Relaxed crystal structures

Ca2ZnSi (Amm2), relaxed in r2SCAN:
{"group": "Amm2", "cell": {"a": 4.191, "b": 4.405, "c": 10.896}, "sites": [["Ca", "2a", 0, 0, 0.355], ["Ca", "2b", 0.5, 0, 0.6374], ["Zn", "2a", 0, 0, 0.0519], ["Si", "2b", 0.5, 0, 0.931]]}

Sr5HgSi2 (I4/mcm), relaxed in r2SCAN:
{"group": "I4/mcm", "cell": {"a": 8.161, "c": 16.446}, "sites": [["Sr", "4c", 0, 0, 0], ["Sr", "16l", 0.1765, 0.6765, 0.1364], ["Hg", "4a", 0, 0, 0.25], ["Si", "8h", 0.3937, 0.8937, 0]]}

Sr3Cu2Si3 (Cmcm), relaxed in r2SCAN:
{"group": "Cmcm", "cell": {"a": 4.161, "b": 11.515, "c": 15.877}, "sites": [["Sr", "4c", 0, 0.0424, 0.25], ["Sr", "8f", 0, 0.3432, 0.0944], ["Cu", "8f", 0, 0.3687, 0.6187], ["Si", "4c", 0, 0.7491, 0.25], ["Si", "8f", 0, 0.0685, 0.0545]]}

Sr3Cu2Si3 (Amm2), relaxed in r2SCAN:
{"group": "Amm2", "cell": {"a": 4.517, "b": 12.352, "c": 7.432}, "sites": [["Sr", "2b", 0.5, 0, 0.662], ["Sr", "4e", 0.5, 0.1616, 0.1706], ["Cu", "4d", 0, 0.1902, 0.8197], ["Si", "4d", 0, 0.1644, 0.5147], ["Si", "2a", 0, 0, 0.3456]]}

Ho2Cu4GaSi3 (P4mm), relaxed in r2SCAN:
{"group": "P4mm", "cell": {"a": 3.957, "c": 10.01}, "sites": [["Ho", "1a", 0, 0, 0], ["Ho", "1b", 0.5, 0.5, 0.4903], ["Cu", "2c", 0.5, 0, 0.2447], ["Cu", "2c", 0.5, 0, 0.7554], ["Ga", "1a", 0, 0, 0.6146], ["Si", "1a", 0, 0, 0.3753], ["Si", "1b", 0.5, 0.5, 0.1151], ["Si", "1b", 0.5, 0.5, 0.8809]]}
